Relaxed structures: P3121 Te(10-10) on P-31m BaSb2O6(11-20)

2 cells of Te(10-10) on 1 of BaSb2O6(11-20), with [0001] along [0001]; the film is strained by +3.0% and −3.2% in the plane and +0.7% along its normal. The learned potential PET-MAD placed the film on the substrate, for up to three pairs of terminations. DFT then relaxed up to 6 Å on each side of the interface, with the rest of the substrate held and the rest of the film rigid, and the same atoms of each slab alone.

The interface (Ba7O42Sb14Te36), relaxed in r2SCAN+rVV10:
99
Lattice="5.7583 0 0 0 9.2031 0 0 0 56" pbc="T T F"
O 3.975 1.765 7.291
O 3.968 7.436 7.287
O 4.524 4.601 8.107
Ba 5.619 9.2 8.316
Sb 3.295 3.063 8.416
Sb 3.294 6.137 8.416
O 2.006 4.6 8.488
O 1.864 1.932 9.354
O 1.864 7.271 9.354
O 4.148 2.797 10.164
O 4.148 6.406 10.161
O 3.994 0 10.409
Ba 0.183 4.601 10.835
Sb 2.878 1.539 11.046
Sb 2.878 7.663 11.044
O 1.72 -0.001 11.583
O 1.754 2.828 12.069
O 1.754 6.376 12.069
O 4 1.768 12.689
O 4 7.435 12.689
O 4 4.602 13.095
Ba 0 0 13.71
Sb 2.879 3.068 13.71
Sb 2.879 6.135 13.71
O 1.758 4.602 14.325
O 1.758 1.768 14.731
O 1.758 7.435 14.731
O 4 2.833 15.345
O 4 6.37 15.345
O 4 0 15.752
Sb 2.879 1.534 16.366
Ba 0 4.602 16.366
Sb 2.879 7.669 16.366
O 1.758 0 16.981
O 1.758 2.833 17.387
O 1.758 6.37 17.387
O 4 1.768 18.002
O 4 7.435 18.002
O 4 4.602 18.409
Ba 0 0 19.023
Sb 2.879 3.068 19.023
Sb 2.879 6.135 19.023
O 1.758 4.602 19.638
O 1.846 1.677 20
O 1.84 7.51 20.017
O 4.011 2.842 20.67
O 4.021 6.365 20.66
O 4.116 9.2 21.214
Sb 2.913 1.527 21.669
Sb 2.923 7.663 21.681
Ba 5.592 4.624 21.909
O 1.808 9.197 22.301
O 1.625 2.785 22.524
O 1.669 6.413 22.567
O 3.88 1.906 23.383
O 3.942 7.268 23.373
O 3.768 4.574 24.147
Sb 2.463 3.069 24.272
Sb 2.528 6.143 24.322
Ba 0.062 9.186 24.27
O 1.265 4.625 24.578
O 1.672 1.839 25.407
O 1.756 7.439 25.4
Te 4.672 6.714 27.01
Te 4.835 2.256 27.114
Te 0.96 0.396 28.135
Te 0.902 5.024 28.065
Te 2.844 2.243 29.092
Te 2.768 6.872 29.086
Te 4.742 4.59 30.941
Te 4.749 9.197 30.937
Te 0.9 2.781 31.983
Te 0.9 7.382 31.983
Te 2.81 4.591 33.03
Te 2.81 9.192 33.03
Te 4.733 2.293 34.829
Te 4.733 6.895 34.829
Te 0.9 0.48 35.878
Te 0.9 5.081 35.878
Te 2.81 2.29 36.926
Te 2.81 6.892 36.926
Te 4.733 4.594 38.725
Te 4.733 9.196 38.725
Te 0.9 2.781 39.773
Te 0.9 7.382 39.773
Te 2.81 4.591 40.821
Te 2.81 9.192 40.821
Te 4.733 2.293 42.62
Te 4.733 6.895 42.62
Te 0.9 0.48 43.669
Te 0.9 5.081 43.669
Te 2.819 2.287 44.702
Te 2.819 6.889 44.702
Te 4.792 4.584 46.591
Te 4.792 9.186 46.591
Te 0.936 2.802 47.735
Te 0.936 7.404 47.735
Te 2.899 4.511 48.665
Te 2.899 9.113 48.665

The strained slab of P3121 Te(10-10) alone (Te36), relaxed in r2SCAN+rVV10:
36
Lattice="5.7583 0 0 0 9.2031 0 0 0 35.84" pbc="T T F"
Te 4.726 2.209 7.109
Te 4.725 6.811 7.109
Te 0.923 0.485 8.074
Te 0.922 5.087 8.073
Te 2.829 2.278 9.156
Te 2.829 6.879 9.156
Te 4.788 4.587 11.041
Te 4.788 9.188 11.041
Te 0.954 2.79 12.078
Te 0.954 7.391 12.078
Te 2.864 4.6 13.126
Te 2.864 9.202 13.126
Te 4.787 2.303 14.925
Te 4.787 6.904 14.925
Te 0.954 0.489 15.973
Te 0.954 5.091 15.973
Te 2.864 2.299 17.021
Te 2.864 6.901 17.021
Te 4.787 0.002 18.82
Te 4.787 4.604 18.82
Te 0.954 2.79 19.869
Te 0.954 7.391 19.869
Te 2.864 4.6 20.917
Te 2.864 9.202 20.917
Te 4.787 2.303 22.716
Te 4.787 6.904 22.716
Te 0.954 0.489 23.764
Te 0.954 5.091 23.764
Te 2.872 2.297 24.798
Te 2.872 6.898 24.798
Te 4.846 4.593 26.687
Te 4.846 9.195 26.687
Te 0.99 2.811 27.83
Te 0.99 7.413 27.83
Te 2.953 4.52 28.76
Te 2.953 9.122 28.76
